Relaxed structures: P63/mmc WS2(0001) on R3m InSe(0001)

7 cells of WS2(0001) on 4 of InSe(0001), with [1-540] along [1-210]; the film is strained by −4.0% and −4.0% in the plane and +2.6% along its normal. The learned potential PET-MAD placed the film on the substrate, for up to three pairs of terminations. DFT then relaxed up to 6 Å on each side of the interface, with the rest of the substrate held and the rest of the film rigid, and the same atoms of each slab alone.

The interface (24 In, 56 S, 24 Se and 28 W atoms), relaxed in r2SCAN+rVV10:
132
Lattice="8.044 0 0 -4.022 6.9663 0 0 0 61.44" pbc="T T F"
Se 0.005 0.006 6.901
Se 4.027 0.006 6.901
Se -2.006 3.489 6.901
Se 2.016 3.489 6.901
In 0.005 2.328 8.174
In 4.027 2.328 8.174
In -2.006 5.812 8.174
In 2.016 5.812 8.174
In 0 2.322 10.97
In 4.022 2.322 10.97
In -2.011 5.805 10.97
In 2.011 5.805 10.97
Se 0 0 12.24
Se 4.022 0 12.24
Se -2.011 3.483 12.24
Se 2.011 3.483 12.24
Se 0 2.322 15.344
Se 4.022 2.322 15.344
Se -2.011 5.805 15.344
Se 2.011 5.805 15.344
In 2.011 1.161 16.614
In 6.033 1.161 16.614
In 0 4.644 16.614
In 4.022 4.644 16.614
In 2.011 1.161 19.402
In 6.033 1.161 19.402
In 0 4.644 19.402
In 4.022 4.644 19.402
Se 0 2.322 20.672
Se 4.022 2.322 20.672
Se -2.011 5.805 20.672
Se 2.011 5.805 20.672
Se 2.011 1.161 23.777
Se 6.033 1.161 23.777
Se 0 4.644 23.777
Se 4.022 4.644 23.777
In 4.019 0.004 25.037
In 8.042 0 25.041
In 2.012 3.483 25.037
In 6.029 3.482 25.036
In 4.018 0.006 27.814
In 2.019 3.475 27.814
In 6.024 3.471 27.812
In 4.021 6.961 27.823
Se -0.001 4.639 29.047
Se 2.011 1.159 29.088
Se 6.032 1.153 29.087
Se 4.027 4.636 29.087
S 4.641 0.654 32.42
S -0.519 1.657 32.417
S 2.35 2.656 32.419
S 5.229 3.641 32.419
S 0.052 4.639 32.442
S 2.919 5.637 32.418
S -2.246 6.624 32.418
W 6.37 0.329 34.026
W 1.201 1.321 34.025
W 4.072 2.317 34.026
W -1.097 3.311 34.035
W 1.775 4.309 34.036
W 4.646 5.301 34.026
W -0.526 6.298 34.036
S 4.649 0.661 35.639
S -0.52 1.65 35.638
S 2.352 2.646 35.638
S 5.22 3.644 35.638
S 0.052 4.639 35.648
S 2.926 5.638 35.639
S -2.251 6.629 35.638
S 6.356 0.34 38.785
S 1.185 1.335 38.785
S 4.058 2.331 38.785
S -1.114 3.326 38.785
S 1.759 4.321 38.785
S 4.632 5.316 38.785
S -0.539 6.311 38.785
W 4.631 0.672 40.392
W -0.54 1.668 40.392
W 2.333 2.663 40.392
W 5.206 3.658 40.392
W 0.035 4.653 40.392
W 2.907 5.648 40.392
W -2.264 6.644 40.392
S 6.356 0.341 41.998
S 1.184 1.336 41.998
S 4.057 2.332 41.998
S -1.114 3.327 41.998
S 1.759 4.322 41.998
S 4.632 5.317 41.998
S -0.539 6.312 41.998
S 4.628 0.673 45.155
S -0.544 1.669 45.155
S 2.329 2.664 45.155
S 5.202 3.659 45.155
S 0.031 4.654 45.155
S 2.904 5.649 45.155
S -2.267 6.645 45.155
W 6.352 0.342 46.76
W 1.181 1.337 46.76
W 4.053 2.332 46.76
W -1.118 3.327 46.76
W 1.755 4.323 46.76
W 4.628 5.318 46.76
W -0.543 6.313 46.76
S 4.628 0.673 48.366
S -0.543 1.669 48.366
S 2.33 2.664 48.366
S 5.203 3.659 48.366
S 0.032 4.654 48.366
S 2.905 5.649 48.366
S -2.267 6.644 48.366
S 6.346 0.331 51.439
S 1.174 1.326 51.439
S 4.047 2.321 51.439
S -1.124 3.316 51.439
S 1.749 4.311 51.439
S 4.622 5.307 51.439
S -0.549 6.302 51.439
W 4.621 0.662 53.047
W -0.551 1.657 53.047
W 2.322 2.652 53.047
W 5.195 3.648 53.047
W 0.024 4.643 53.047
W 2.897 5.638 53.047
W -2.274 6.633 53.047
S 6.347 0.331 54.655
S 1.176 1.326 54.655
S 4.048 2.321 54.655
S -1.123 3.317 54.655
S 1.75 4.312 54.655
S 4.623 5.307 54.655
S -0.548 6.302 54.655

The strained slab of P63/mmc WS2(0001) alone (56 S and 28 W atoms), relaxed in r2SCAN+rVV10:
84
Lattice="8.044 0 0 -4.022 6.9663 0 0 0 35.84" pbc="T T F"
S 4.672 0.661 6.841
S -0.499 1.656 6.842
S 2.374 2.651 6.841
S 5.247 3.646 6.842
S 0.076 4.641 6.841
S 2.949 5.637 6.841
S -2.223 6.632 6.841
W -0.5 6.299 8.45
W 6.394 0.329 8.45
W 1.223 1.324 8.45
W 4.096 2.319 8.45
W -1.075 3.314 8.45
W 1.798 4.309 8.45
W 4.671 5.304 8.45
S 4.67 0.661 10.057
S -0.501 1.656 10.058
S 2.372 2.651 10.057
S 5.245 3.647 10.057
S 0.074 4.641 10.057
S 2.947 5.637 10.057
S -2.225 6.632 10.057
S 6.39 0.317 13.13
S 1.218 1.312 13.13
S 4.091 2.307 13.13
S -1.08 3.302 13.13
S 1.793 4.298 13.13
S 4.666 5.293 13.13
S -0.505 6.288 13.13
W 4.665 0.649 14.736
W -0.506 1.644 14.736
W 2.367 2.639 14.736
W 5.239 3.635 14.736
W 0.068 4.63 14.736
W 2.941 5.625 14.736
W -2.23 6.62 14.736
S 6.389 0.318 16.343
S 1.218 1.313 16.343
S 4.091 2.308 16.343
S -1.08 3.303 16.343
S 1.793 4.298 16.343
S 4.666 5.294 16.343
S -0.505 6.289 16.343
S 4.661 0.65 19.499
S -0.51 1.645 19.499
S 2.363 2.64 19.499
S 5.236 3.636 19.499
S 0.065 4.631 19.499
S 2.938 5.626 19.499
S -2.233 6.621 19.499
W 6.385 0.318 21.105
W 1.214 1.313 21.105
W 4.087 2.309 21.105
W -1.084 3.304 21.105
W 1.789 4.299 21.105
W 4.662 5.294 21.105
W -0.509 6.289 21.105
S 4.662 0.65 22.71
S -0.509 1.645 22.71
S 2.364 2.64 22.71
S 5.237 3.635 22.71
S 0.066 4.63 22.71
S 2.938 5.626 22.71
S -2.233 6.621 22.71
S 6.379 0.307 25.784
S 1.208 1.302 25.784
S 4.081 2.298 25.784
S -1.09 3.293 25.784
S 1.783 4.288 25.784
S 4.656 5.283 25.784
S -0.516 6.278 25.784
W 4.654 0.639 27.391
W -0.517 1.634 27.391
W 2.356 2.629 27.391
W 5.229 3.624 27.391
W 0.058 4.619 27.391
W 2.931 5.614 27.391
W -2.241 6.61 27.391
S 6.38 0.307 28.999
S 1.209 1.303 28.999
S 4.082 2.298 28.999
S -1.089 3.293 28.999
S 1.784 4.288 28.999
S 4.657 5.283 28.999
S -0.514 6.279 28.999
